Relaxed point defects in InO3Ge3N3 (P-31m)

Each is one defect in a periodic cell, named by the atoms that it adds and removes. Nearby atoms may have rearranged, and its site needn't be the most stable one. Unless it was free, the lattice is the bulk crystal's, which may come from another functional.

One interstitial In atom (Ge24In9N24O24, charge +2, atomic moments summing to 0.8 μB), loosely relaxed in r2SCAN+rVV10:
81
Lattice="0 0 9.7366 10.7099 0 0 5.3549 9.275 0" pbc="T T T"
In 8.031 1.551 0.025
In 5.303 3.061 0.027
In 10.758 3.064 0.026
In 5.355 6.181 0.025
In 10.704 6.184 0.025
In 13.385 7.731 0.025
In 8.028 7.79 0.024
O 7.214 0.026 1.233
O 9.921 1.537 1.217
O 7.094 3.025 1.197
O 4.399 4.549 1.219
O 9.896 4.635 1.197
O 12.432 6.24 1.234
O 7.1 6.258 1.197
O 4.442 7.65 1.234
O 9.768 7.828 1.218
In 2.675 1.544 1.335
O 4.622 1.715 1.794
O 12.266 3.148 1.792
O 7.202 9.05 1.792
Ge 7.178 0.006 3.013
Ge 9.827 1.539 3.007
Ge 7.171 3.088 2.974
Ge 4.45 4.631 3.009
Ge 9.803 4.67 2.974
Ge 7.118 6.158 2.974
Ge 12.469 6.216 3.013
Ge 4.445 7.692 3.014
Ge 9.816 7.744 3.007
N 8.954 3.111 3.499
N 6.249 4.602 3.499
N 8.892 6.2 3.5
N 14.241 6.155 3.546
N 11.596 7.777 3.545
N 14.322 9.257 3.544
N 6.459 1.549 3.742
Ge 4.62 1.561 3.659
Ge 12.4 3.223 3.656
N 11.492 4.822 3.74
N 6.143 7.542 3.741
Ge 7.073 9.128 3.658
N 11.516 1.529 3.918
N 3.598 3.174 3.921
N 8.982 9.208 3.92
N 4.544 1.529 5.869
N 12.463 3.175 5.868
N 7.078 9.21 5.867
N 9.601 1.55 6.044
N 4.568 4.823 6.045
N 9.916 7.544 6.049
Ge 11.44 1.562 6.13
Ge 3.661 3.223 6.128
Ge 8.987 9.13 6.135
N 12.528 6.155 6.24
N 15.173 7.777 6.24
N 12.448 9.258 6.241
N 7.106 3.112 6.287
N 9.811 4.602 6.286
N 7.168 6.2 6.286
Ge 8.882 0.006 6.772
Ge 6.233 1.54 6.778
Ge 8.888 3.087 6.812
Ge 11.611 4.631 6.776
Ge 6.256 4.67 6.813
Ge 3.59 6.216 6.772
Ge 8.942 6.157 6.812
Ge 6.243 7.742 6.777
Ge 11.615 7.693 6.771
O 11.436 1.714 7.995
O 3.798 3.151 7.994
O 8.853 9.056 8
In 2.673 1.555 8.457
O 8.847 0.025 8.552
O 6.142 1.538 8.568
O 8.968 3.025 8.589
O 6.165 4.633 8.59
O 11.66 4.55 8.567
O 3.627 6.239 8.552
O 8.959 6.257 8.59
O 11.618 7.651 8.551
O 6.289 7.824 8.567

O in place of one Ge atom (Ge23In8N24O25, charge -2), loosely relaxed in r2SCAN+rVV10:
80
Lattice="0 0 9.7366 10.7099 0 0 5.3549 9.275 0" pbc="T T T"
In 5.358 3.187 0
In 8.031 1.554 0.104
In 13.38 7.71 0.102
O 4.436 1.658 1.137
O 9.79 7.606 1.135
O 7.266 9.273 1.069
O 7.085 3.055 1.241
O 9.877 4.527 1.188
O 4.522 4.734 1.189
O 12.437 6.209 1.239
O 9.801 1.581 1.348
O 1.703 2.898 1.328
O 7.054 6.371 1.326
O 4.441 7.684 1.345
O 12.513 9.271 1.26
O 7.714 9.269 2.799
Ge 4.477 1.637 2.906
Ge 9.832 7.626 2.905
Ge 7.112 3.106 3.031
Ge 9.781 4.589 2.976
Ge 4.426 4.675 2.977
Ge 12.467 6.159 3.03
Ge 12.493 9.27 3.049
Ge 12.418 3.019 3.13
Ge 7.062 6.249 3.13
Ge 9.853 1.541 3.162
Ge 4.498 7.724 3.159
N 8.938 9.268 3.202
N 3.551 3.115 3.529
N 6.204 4.612 3.543
N 11.559 4.653 3.544
N 8.906 6.148 3.526
N 6.219 1.536 3.551
N 8.857 3.101 3.589
N 14.213 6.162 3.587
N 11.573 7.728 3.55
N 14.255 9.27 3.617
N 11.439 1.766 4.034
N 6.085 7.505 4.03
N 1.88 3.197 6.074
N 7.233 6.07 6.075
N 7.214 9.27 6.05
N 4.483 1.54 6.175
N 9.74 1.517 6.205
Ge 11.617 1.586 6.188
N 7.142 3.086 6.239
N 9.85 4.596 6.226
N 4.495 4.669 6.225
N 12.497 6.18 6.236
Ge 6.262 7.681 6.21
N 9.838 7.727 6.173
N 15.095 7.748 6.204
N 12.502 9.271 6.286
Ge 3.601 3.107 6.714
Ge 8.956 6.159 6.712
Ge 8.919 9.271 6.725
Ge 6.25 1.54 6.79
Ge 8.929 3.072 6.783
Ge 11.639 4.615 6.767
Ge 6.283 4.65 6.768
Ge 3.574 6.192 6.781
Ge 11.605 7.725 6.788
Ge 14.301 9.27 6.863
O 1.014 1.685 8.218
O 6.365 7.581 8.217
O 3.633 3.079 8.497
O 11.594 4.568 8.549
O 8.983 6.19 8.496
O 8.979 9.269 8.491
O 6.291 1.635 8.569
O 8.955 3.008 8.57
O 6.238 4.698 8.55
O 14.309 6.258 8.568
O 11.642 7.628 8.567
O 14.234 9.269 8.646
In 2.658 1.554 9.623
In 8.011 7.714 9.625
In 10.765 2.929 9.702
In 10.709 6.076 9.734
In 5.405 6.333 9.704

O in place of one Ge atom (Ge23In8N24O25, charge -4), loosely relaxed in r2SCAN+rVV10:
80
Lattice="0 0 9.7366 10.7099 0 0 5.3549 9.275 0" pbc="T T T"
In 10.678 6.124 0.036
In 8.021 1.572 0.103
In 5.284 3.143 0.054
In 13.401 7.71 0.109
O 1.533 0.032 0.673
O 9.82 7.694 1.147
O 4.368 1.59 1.195
O 7.067 3.072 1.225
O 9.879 4.532 1.182
O 4.541 4.753 1.192
O 12.452 6.183 1.209
O 7.184 0.002 1.251
O 9.777 1.616 1.331
O 1.728 2.932 1.289
O 7.089 6.404 1.345
O 4.434 7.653 1.36
Ge 9.728 7.748 2.939
Ge 4.449 1.57 2.986
Ge 7.124 3.119 3.021
Ge 9.793 4.603 2.976
Ge 4.453 4.685 2.986
Ge 12.454 6.164 3.004
O 8.089 8.706 3.025
Ge 12.474 9.267 3.05
Ge 9.867 1.54 3.14
Ge 12.449 3.026 3.089
Ge 7.114 6.309 3.151
Ge 4.475 7.711 3.175
N 6.252 1.563 3.533
N 3.57 3.136 3.508
N 6.238 4.637 3.528
N 11.571 4.643 3.521
N 8.948 6.142 3.529
N 11.578 7.712 3.51
N 8.9 0.002 3.597
N 8.876 3.103 3.572
N 14.194 6.15 3.579
N 3.839 0.05 3.836
N 11.481 1.741 3.972
N 6.003 7.412 4.094
N 1.895 3.23 6.022
N 7.16 9.267 6.047
N 9.713 1.521 6.141
N 7.257 6.039 6.052
N 4.505 1.603 6.164
Ge 11.61 1.602 6.163
Ge 6.241 7.658 6.178
N 9.856 7.674 6.176
N 15.056 7.761 6.186
N 7.119 0.007 6.295
N 7.142 3.088 6.265
N 9.854 4.597 6.258
N 4.502 4.688 6.25
N 12.5 6.181 6.263
Ge 3.572 0 6.528
Ge 3.595 3.125 6.722
Ge 8.929 0.009 6.841
Ge 6.235 1.553 6.818
Ge 8.933 3.068 6.779
Ge 11.645 4.611 6.787
Ge 6.291 4.658 6.8
Ge 8.949 6.157 6.759
Ge 14.284 6.207 6.801
Ge 11.597 7.723 6.803
O 11.671 1.807 8.086
O 6.346 7.48 8.114
O 3.643 0.011 8.321
O 3.584 3.077 8.512
O 8.945 6.216 8.544
O 8.864 0.013 8.626
O 6.267 1.637 8.597
O 8.961 3.003 8.566
O 6.211 4.645 8.58
O 11.576 4.614 8.567
O 3.628 6.267 8.586
O 11.658 7.636 8.58
In 2.614 1.484 9.566
In 8.007 7.831 9.638
In 10.783 2.935 9.699
In 5.465 6.345 9.715

O in place of one Ge atom (Ge23In8N24O25, charge -1, atomic moments summing to 0.7 μB), loosely relaxed in r2SCAN+rVV10:
80
Lattice="0 0 9.7366 10.7099 0 0 5.3549 9.275 0" pbc="T T T"
In 8.032 1.544 0.036
In 10.728 3.029 0.007
In 5.37 6.228 0.013
In 13.382 7.724 0.029
O 4.459 1.626 1.174
O 7.096 3.042 1.209
O 9.874 4.602 1.2
O 4.519 4.659 1.205
O 12.456 6.224 1.206
O 9.823 7.632 1.179
O 15.142 7.69 1.245
O 7.294 9.264 1.209
O 12.522 9.271 1.219
O 9.792 1.576 1.253
O 1.737 2.983 1.263
O 7.099 6.267 1.256
Ge 4.491 1.628 2.947
O 7.714 9.269 2.904
Ge 7.134 3.1 2.998
Ge 9.802 4.602 2.991
Ge 4.443 4.657 2.996
Ge 12.491 6.165 2.995
Ge 9.851 7.633 2.952
Ge 4.492 7.738 3.045
Ge 12.498 9.271 3.006
Ge 9.857 1.531 3.057
Ge 12.441 3.034 3.065
Ge 7.095 6.218 3.054
N 8.956 9.266 3.296
N 6.243 1.539 3.549
N 3.553 3.108 3.546
N 8.887 3.09 3.549
N 6.232 4.614 3.547
N 11.589 4.653 3.542
N 8.912 6.151 3.546
N 14.246 6.176 3.548
N 11.603 7.726 3.552
N 14.267 9.271 3.565
N 6.127 7.56 3.83
N 11.477 1.708 3.859
N 1.81 3.12 6.149
N 4.465 1.532 6.161
N 9.791 1.534 6.205
N 7.142 3.095 6.193
N 4.464 4.644 6.188
N 9.819 4.623 6.189
N 7.159 6.158 6.162
N 12.499 6.175 6.191
N 9.821 7.738 6.155
N 15.156 7.735 6.21
N 7.167 9.268 6.172
N 12.489 9.272 6.195
Ge 0.901 1.548 6.609
Ge 6.247 1.543 6.735
Ge 3.576 3.093 6.715
Ge 6.255 4.641 6.732
Ge 11.612 4.628 6.73
Ge 8.932 6.177 6.71
Ge 6.258 7.726 6.652
Ge 11.601 7.725 6.731
Ge 8.923 3.088 6.756
Ge 3.569 6.18 6.753
Ge 8.93 9.272 6.755
Ge 14.277 9.272 6.767
O 0.959 1.617 8.427
O 6.287 1.612 8.515
O 3.612 3.031 8.498
O 8.955 3.034 8.538
O 11.557 4.593 8.514
O 6.198 4.671 8.516
O 3.602 6.233 8.536
O 8.97 6.235 8.493
O 6.311 7.659 8.459
O 11.639 7.652 8.512
O 8.923 9.268 8.526
O 14.209 9.272 8.549
In 2.675 1.545 9.725
In 5.361 3.131 9.714
In 10.72 6.128 9.712
In 8.043 7.714 9.731

O in place of one Ge atom (Ge23In8N24O25, charge -3, atomic moments summing to 0.8 μB), loosely relaxed in r2SCAN+rVV10:
80
Lattice="0 0 9.7366 10.7099 0 0 5.3549 9.275 0" pbc="T T T"
In 5.32 3.156 0.018
In 10.674 6.109 0.018
In 8.031 1.56 0.096
In 13.386 7.703 0.097
O 6.974 9.27 0.795
O 4.416 1.625 1.168
O 7.075 3.055 1.227
O 9.879 4.533 1.189
O 4.525 4.732 1.188
O 12.43 6.208 1.228
O 9.771 7.641 1.168
O 9.783 1.611 1.347
O 1.714 2.918 1.324
O 7.068 6.35 1.325
O 4.428 7.653 1.346
O 12.528 9.269 1.254
Ge 4.498 1.599 2.944
Ge 9.852 7.665 2.944
O 2.456 0.002 2.967
Ge 7.127 3.114 3.017
Ge 9.797 4.602 2.978
Ge 4.442 4.663 2.977
Ge 12.482 6.151 3.018
Ge 12.516 9.27 3.046
Ge 12.44 3.003 3.124
Ge 7.085 6.26 3.125
Ge 9.863 1.551 3.158
Ge 4.508 7.715 3.157
N 9.057 9.27 3.449
N 6.263 1.543 3.548
N 3.572 3.104 3.526
N 6.221 4.615 3.536
N 11.576 4.649 3.537
N 8.926 6.16 3.526
N 11.617 7.721 3.548
N 8.867 3.115 3.583
N 14.223 6.15 3.583
N 14.278 9.27 3.605
N 11.429 1.793 4.045
N 6.075 7.473 4.045
N 1.891 3.219 6.049
N 7.246 6.046 6.048
N 7.198 9.27 6.052
N 9.721 1.515 6.177
N 4.485 1.556 6.171
Ge 11.612 1.599 6.188
N 7.141 3.084 6.248
N 9.852 4.596 6.242
N 4.497 4.669 6.242
N 12.496 6.182 6.248
Ge 6.257 7.666 6.185
N 9.84 7.71 6.171
N 15.076 7.75 6.176
N 12.488 9.271 6.286
Ge 3.594 3.108 6.731
Ge 8.949 6.157 6.73
Ge 8.918 9.27 6.685
Ge 6.242 1.542 6.794
Ge 8.929 3.069 6.782
Ge 11.643 4.614 6.781
Ge 6.288 4.651 6.781
Ge 14.284 6.197 6.781
Ge 11.598 7.724 6.794
Ge 14.293 9.27 6.846
O 11.701 1.755 8.139
O 6.347 7.509 8.137
O 9.024 9.271 8.446
O 3.598 3.052 8.515
O 8.953 6.214 8.515
O 6.286 1.631 8.574
O 8.963 3.008 8.569
O 11.579 4.601 8.562
O 6.224 4.663 8.562
O 14.318 6.256 8.569
O 11.641 7.633 8.573
O 14.226 9.269 8.631
In 2.624 1.492 9.633
In 7.979 7.774 9.632
In 10.782 2.933 9.701
In 5.428 6.331 9.7

O in place of one Ge atom (Ge23In8N24O25, charge +1, atomic moments summing to 0.5 μB), loosely relaxed in r2SCAN+rVV10:
80
Lattice="0 0 9.7366 10.7099 0 0 5.3549 9.275 0" pbc="T T T"
In 10.705 3.071 0.016
In 5.351 6.192 0.016
O 4.447 1.616 1.187
O 9.799 1.572 1.24
O 7.112 3.033 1.204
O 4.519 4.622 1.207
O 9.873 4.642 1.207
O 12.467 6.232 1.204
O 4.444 7.693 1.239
O 9.803 7.65 1.186
O 12.54 9.27 1.202
O 1.716 2.93 1.292
O 7.071 6.335 1.291
O 7.321 9.271 1.313
O 7.667 9.271 2.905
Ge 9.794 1.534 3.024
Ge 4.487 1.638 2.954
Ge 7.132 3.089 2.987
Ge 9.798 4.614 2.993
Ge 4.444 4.652 2.993
Ge 12.487 6.178 2.988
Ge 9.842 7.629 2.953
Ge 15.15 7.732 3.022
Ge 12.481 9.271 2.983
Ge 12.467 3.095 3.074
Ge 7.112 6.172 3.073
N 8.894 9.27 3.323
N 6.232 1.534 3.549
N 11.586 7.732 3.548
N 3.557 3.111 3.573
N 8.891 3.096 3.557
N 6.23 4.606 3.552
N 11.583 4.661 3.551
N 8.912 6.155 3.573
N 14.247 6.17 3.555
N 14.252 9.27 3.569
N 11.499 1.666 3.788
N 6.142 7.598 3.789
N 4.469 1.521 6.156
N 9.833 1.542 6.173
N 1.789 3.084 6.166
N 7.149 3.098 6.179
N 4.468 4.636 6.177
N 9.823 4.63 6.178
N 7.144 6.181 6.167
N 12.504 6.167 6.179
N 4.477 7.723 6.174
N 9.823 7.744 6.157
N 7.161 9.27 6.228
N 12.499 9.27 6.155
Ge 0.903 1.532 6.734
Ge 6.259 1.538 6.712
Ge 3.579 3.085 6.694
Ge 8.932 3.089 6.735
Ge 6.259 4.639 6.732
Ge 11.613 4.626 6.732
Ge 3.576 6.176 6.736
Ge 8.933 6.18 6.696
Ge 6.257 7.732 6.736
Ge 11.614 7.727 6.712
Ge 14.288 9.27 6.711
Ge 8.94 9.27 6.772
O 0.938 1.588 8.53
O 6.286 1.591 8.497
O 3.619 3.032 8.484
O 8.966 3.025 8.518
O 11.566 4.596 8.518
O 6.211 4.667 8.518
O 3.611 6.238 8.519
O 8.973 6.232 8.486
O 6.292 7.676 8.531
O 11.642 7.672 8.497
O 14.232 9.27 8.498
O 8.903 9.27 8.559
In 8.043 1.531 9.726
In 2.697 1.576 9.714
In 5.384 3.108 9.692
In 10.738 6.156 9.692
In 8.052 7.69 9.714
In 13.399 7.734 9.726

O in place of one In atom (Ge24In7N24O25, charge +1, atomic moments summing to 1.7 μB), loosely relaxed in r2SCAN+rVV10:
80
Lattice="0 0 9.7366 10.7099 0 0 5.3549 9.275 0" pbc="T T T"
O 10.458 3.028 0.854
O 1.781 0.065 1.171
O 7.375 0.097 1.173
O 4.328 1.605 1.171
O 9.903 1.979 1.248
O 7.146 3.016 1.183
O 4.571 4.624 1.2
O 12.419 6.17 1.186
O 7.145 6.299 1.194
O 9.839 7.517 1.167
O 15.105 7.682 1.193
O 1.871 3.189 1.364
O 9.72 4.513 1.411
Ge 7.169 0.025 2.945
Ge 4.452 1.536 2.948
Ge 9.84 7.715 2.938
Ge 7.123 9.27 2.949
Ge 7.15 3.066 2.963
Ge 4.483 4.62 2.981
Ge 7.151 6.18 2.97
Ge 12.505 6.174 2.965
Ge 4.474 7.725 2.97
Ge 1.81 3.091 3.131
Ge 9.825 4.61 3.269
N 6.24 1.527 3.503
N 6.286 4.626 3.516
N 3.576 6.167 3.518
N 6.247 7.731 3.53
N 11.63 7.749 3.48
N 8.928 9.249 3.471
N 0.905 1.523 3.604
N 3.618 3.085 3.609
N 8.903 3.051 3.647
N 11.634 4.655 3.647
N 8.927 6.192 3.568
N 14.288 9.245 3.579
Ge 9.823 1.499 4.024
N 9.802 1.512 6.004
N 4.46 1.521 6.142
N 1.788 3.06 6.073
N 7.105 3.077 6.115
N 4.444 4.632 6.143
N 9.8 4.638 6.073
N 7.124 9.249 6.141
N 7.137 6.154 6.164
N 12.487 6.16 6.176
N 4.469 7.71 6.162
N 9.8 7.738 6.193
N 12.468 9.238 6.191
Ge 11.594 4.589 6.643
Ge 3.557 0.008 6.743
Ge 0.924 1.531 6.699
Ge 6.23 1.53 6.707
Ge 3.569 3.076 6.679
Ge 8.874 3.13 6.7
Ge 6.229 4.618 6.715
Ge 3.57 6.16 6.734
Ge 8.916 6.176 6.725
Ge 6.253 7.703 6.729
Ge 14.25 9.208 6.728
Ge 11.571 7.701 6.766
O 11.451 1.635 8.44
O 9.008 3.092 8.417
O 11.637 4.475 8.425
O 8.899 0.019 8.494
O 3.424 0.121 8.514
O 6.297 1.578 8.488
O 3.563 3.043 8.461
O 6.154 4.603 8.495
O 8.968 6.193 8.507
O 14.32 6.264 8.509
O 11.585 7.529 8.536
O 6.323 7.674 8.506
In 8.122 1.661 9.605
In 2.435 1.732 9.711
In 5.317 3.036 9.71
In 10.683 5.852 9.716
In 5.385 6.188 9.724
In 13.32 7.717 9.726
In 8.114 7.801 9.714

O in place of one In atom (Ge24In7N24O25, charge -1), loosely relaxed in r2SCAN+rVV10:
80
Lattice="0 0 9.7366 10.7099 0 0 5.3549 9.275 0" pbc="T T T"
O 4.318 1.56 1.147
O 1.789 0.064 1.167
O 7.371 0.112 1.155
O 7.15 3.011 1.182
O 4.61 4.614 1.191
O 12.411 6.198 1.189
O 7.139 6.321 1.195
O 9.842 7.477 1.168
O 15.085 7.683 1.174
O 10.453 2.931 1.333
O 1.984 3.241 1.274
O 9.594 4.514 1.443
O 9.728 1.83 1.526
Ge 1.773 0.007 2.944
Ge 7.157 0.033 2.919
Ge 4.442 1.552 2.918
Ge 9.833 7.721 2.932
Ge 1.798 3.108 3.004
Ge 7.15 3.086 2.959
Ge 4.475 4.62 2.968
Ge 7.149 6.196 2.97
Ge 12.495 6.185 2.967
Ge 4.461 7.729 2.951
Ge 9.804 4.64 3.265
N 6.233 1.54 3.483
N 6.277 4.643 3.512
N 3.575 6.169 3.497
N 6.234 7.744 3.514
N 11.619 7.765 3.473
N 8.933 9.26 3.462
N 0.938 1.544 3.596
N 3.602 3.093 3.594
N 11.625 4.656 3.591
N 8.91 6.229 3.605
N 14.263 9.226 3.599
Ge 9.818 1.531 3.841
N 8.858 3.115 3.755
N 9.811 1.516 5.943
N 4.48 1.522 6.15
N 1.787 3.072 6.108
N 7.103 3.081 6.125
N 9.835 4.66 6.077
N 12.501 6.176 6.138
N 7.146 9.241 6.099
N 4.45 4.642 6.153
N 7.144 6.149 6.172
N 4.487 7.717 6.157
N 9.81 7.735 6.194
N 12.47 9.244 6.179
Ge 8.905 3.124 6.643
Ge 3.561 0.006 6.731
Ge 0.914 1.52 6.699
Ge 6.248 1.53 6.736
Ge 3.568 3.077 6.669
Ge 6.235 4.617 6.73
Ge 11.622 4.613 6.743
Ge 8.929 6.172 6.732
Ge 14.27 6.177 6.721
Ge 6.271 7.716 6.723
Ge 14.266 9.234 6.687
Ge 11.589 7.693 6.761
O 11.402 1.447 8.412
O 9.026 3.12 8.368
O 8.873 0.012 8.46
O 3.439 0.128 8.504
O 6.367 1.574 8.512
O 3.594 3.02 8.451
O 11.68 4.493 8.472
O 6.147 4.589 8.509
O 8.966 6.194 8.514
O 14.333 6.292 8.499
O 11.548 7.54 8.531
O 6.351 7.641 8.499
In 8.265 1.698 9.62
In 2.332 1.757 9.641
In 5.327 2.985 9.713
In 10.681 5.739 9.727
In 5.382 6.188 9.716
In 13.28 7.733 9.695
In 8.138 7.813 9.706

O in place of one In atom (Ge24In7N24O25, charge -3), loosely relaxed in r2SCAN+rVV10:
80
Lattice="0 0 9.7366 10.7099 0 0 5.3549 9.275 0" pbc="T T T"
O 10.343 1.954 0.945
O 1.822 0.102 1.191
O 7.333 0.167 1.18
O 4.251 1.565 1.189
O 7.144 3.009 1.177
O 4.633 4.58 1.188
O 12.431 6.28 1.191
O 7.128 6.371 1.189
O 9.873 7.591 1.171
O 15.059 7.596 1.189
O 12.63 3.379 1.336
O 9.623 4.62 1.276
O 9.856 0.938 1.875
Ge 7.158 0.021 2.95
Ge 4.44 1.551 2.944
Ge 9.821 7.721 2.945
Ge 1.768 0.045 2.968
Ge 7.159 3.091 2.954
Ge 4.478 4.62 2.962
Ge 9.811 4.639 2.997
Ge 7.159 6.219 2.965
Ge 12.489 6.19 2.967
Ge 15.147 7.746 2.962
Ge 12.519 3.145 3.055
N 6.236 1.549 3.499
N 6.283 4.659 3.498
N 3.575 6.155 3.506
N 6.224 7.764 3.507
N 11.601 7.76 3.499
N 8.931 9.263 3.502
Ge 9.82 1.485 3.647
N 3.623 3.104 3.618
N 8.901 3.116 3.625
N 11.591 4.685 3.601
N 8.914 6.212 3.59
N 1.004 1.582 3.73
N 14.189 9.126 3.791
N 9.794 1.539 5.879
N 1.825 3.126 6.072
N 7.103 3.102 6.087
N 9.85 4.699 6.08
N 7.18 9.22 6.057
N 4.491 1.558 6.206
N 4.452 4.659 6.201
N 7.146 6.165 6.2
N 12.516 6.206 6.151
N 4.503 7.743 6.201
N 9.822 7.768 6.201
N 12.474 9.274 6.207
Ge 0.927 1.539 6.499
Ge 8.923 3.146 6.578
Ge 8.929 0.008 6.689
Ge 3.566 3.1 6.746
Ge 6.248 4.625 6.747
Ge 11.625 4.635 6.728
Ge 8.943 6.195 6.732
Ge 14.28 6.206 6.748
Ge 3.568 0.032 6.766
Ge 6.27 1.56 6.772
Ge 6.283 7.741 6.756
Ge 11.6 7.722 6.764
O 11.369 1.446 8.207
O 8.981 3.219 8.297
O 8.873 0.084 8.467
O 3.379 0.194 8.516
O 6.442 1.607 8.536
O 3.509 3.011 8.52
O 11.716 4.508 8.458
O 6.114 4.554 8.52
O 8.99 6.275 8.507
O 14.326 6.33 8.523
O 6.357 7.65 8.528
O 11.568 7.568 8.535
In 8.468 1.831 9.712
In 1.986 1.888 9.695
In 5.291 2.9 9.727
In 10.71 5.773 9.728
In 5.385 6.161 9.723
In 13.295 7.829 9.709
In 8.161 7.875 9.732

O in place of one In atom (Ge24In7N24O25, charge -5), loosely relaxed in r2SCAN+rVV10:
80
Lattice="0 0 9.7366 10.7099 0 0 5.3549 9.275 0" pbc="T T T"
In 5.293 2.803 0.008
In 8.313 7.816 0.006
In 13.171 7.925 0.007
In 5.355 6.182 0.052
O 1.877 0.095 1.194
O 7.177 2.964 1.193
O 4.597 4.548 1.205
O 12.364 6.214 1.193
O 7.149 6.345 1.205
O 15.027 7.656 1.205
O 7.242 0.156 1.283
O 4.278 1.555 1.285
O 9.9 7.568 1.286
O 10.025 1.382 1.423
O 12.53 3.352 1.424
O 9.571 4.543 1.425
Ge 1.795 0.021 2.972
Ge 7.145 0.012 3.019
Ge 4.452 1.544 3.022
Ge 7.154 3.073 2.971
Ge 4.467 4.614 2.971
Ge 7.161 6.199 2.971
Ge 12.474 6.181 2.971
Ge 9.826 7.722 3.022
Ge 15.151 7.738 2.971
Ge 9.834 1.517 3.146
Ge 1.804 3.12 3.147
Ge 9.785 4.639 3.148
N 6.273 4.649 3.495
N 3.57 6.158 3.494
N 6.228 7.743 3.495
N 6.239 1.549 3.579
N 11.614 7.737 3.577
N 8.928 9.265 3.581
N 0.936 1.537 3.683
N 3.614 3.11 3.666
N 8.898 3.06 3.681
N 11.592 4.678 3.683
N 8.89 6.211 3.666
N 14.277 9.229 3.665
N 7.027 3.107 5.971
N 12.564 6.272 5.969
N 7.182 9.169 5.97
N 9.762 1.572 6.124
N 1.788 3.031 6.125
N 9.867 4.671 6.12
N 7.157 0.013 6.161
N 4.442 1.554 6.162
N 9.82 7.707 6.16
N 4.403 4.647 6.301
N 7.16 6.127 6.301
N 4.5 7.774 6.299
Ge 0.877 1.456 6.576
Ge 8.856 3.149 6.573
Ge 11.687 4.668 6.571
Ge 6.239 1.555 6.713
Ge 11.616 7.731 6.711
Ge 8.921 9.26 6.712
Ge 8.922 0.051 6.835
Ge 3.526 3.062 6.837
Ge 6.242 4.581 6.837
Ge 8.973 6.159 6.835
Ge 14.235 6.216 6.835
Ge 6.299 7.751 6.835
O 0.823 0.8 8.191
O 8.322 3.529 8.191
O 12.281 4.948 8.188
O 3.516 0.055 8.461
O 6.329 1.567 8.462
O 11.583 7.655 8.46
O 8.796 0.255 8.597
O 3.414 2.846 8.598
O 5.906 4.531 8.582
O 9.219 6.169 8.596
O 14.363 6.53 8.58
O 6.509 7.483 8.581
O 10.711 3.087 9.076
In 1.681 1.924 9.691
In 8.86 2.216 9.688
In 10.881 5.121 9.69

O in place of one In atom (Ge24In7N24O25, charge +2, atomic moments summing to 0.8 μB), loosely relaxed in r2SCAN+rVV10:
80
Lattice="0 0 9.7366 10.7099 0 0 5.3549 9.275 0" pbc="T T T"
O 10.533 3.056 0.823
O 1.78 0.065 1.163
O 7.376 0.095 1.181
O 4.306 1.635 1.159
O 10.001 2.034 1.25
O 7.16 3.021 1.183
O 4.548 4.625 1.19
O 12.424 6.158 1.187
O 7.146 6.284 1.187
O 9.834 7.515 1.159
O 15.108 7.685 1.198
O 12.462 3.153 1.405
O 9.834 4.494 1.431
Ge 4.441 1.52 2.931
Ge 9.836 7.708 2.928
Ge 7.114 9.256 2.938
Ge 7.16 0.021 2.955
Ge 7.138 3.061 2.964
Ge 4.474 4.631 2.969
Ge 7.14 6.173 2.962
Ge 12.501 6.178 2.965
Ge 4.468 7.723 2.974
Ge 12.487 3.086 3.218
Ge 9.818 4.601 3.329
N 6.223 1.526 3.497
N 6.273 4.62 3.512
N 3.568 6.166 3.523
N 8.919 6.181 3.547
N 6.242 7.724 3.528
N 11.62 7.746 3.48
N 8.919 9.242 3.462
N 0.869 1.506 3.59
N 8.896 3.033 3.629
N 3.595 3.081 3.558
N 14.277 9.24 3.583
N 11.629 4.666 3.681
Ge 9.796 1.484 4.067
N 9.8 1.516 6.033
N 4.463 1.529 6.138
N 1.79 3.055 6.054
N 7.126 3.079 6.132
N 4.445 4.628 6.134
N 9.798 4.629 6.07
N 7.139 6.157 6.149
N 7.125 9.256 6.132
N 12.49 6.164 6.174
N 4.469 7.715 6.16
N 9.804 7.735 6.179
N 12.474 9.243 6.191
Ge 11.599 4.591 6.626
Ge 3.56 0.006 6.728
Ge 0.928 1.53 6.715
Ge 6.235 1.531 6.704
Ge 3.57 3.078 6.687
Ge 8.884 3.133 6.743
Ge 6.233 4.623 6.704
Ge 3.575 6.161 6.728
Ge 8.915 6.178 6.713
Ge 6.256 7.706 6.717
Ge 14.25 9.204 6.746
Ge 11.573 7.706 6.759
O 11.64 4.483 8.41
O 8.906 0.021 8.511
O 3.432 0.111 8.5
O 6.301 1.587 8.488
O 11.457 1.66 8.451
O 3.554 3.05 8.468
O 9.025 3.091 8.471
O 6.158 4.614 8.486
O 8.971 6.185 8.496
O 14.32 6.26 8.504
O 11.595 7.546 8.531
O 6.324 7.68 8.495
In 8.104 1.641 9.619
In 2.452 1.707 9.693
In 5.324 3.054 9.698
In 10.698 5.891 9.691
In 5.385 6.198 9.715
In 13.33 7.71 9.729
In 8.109 7.792 9.702
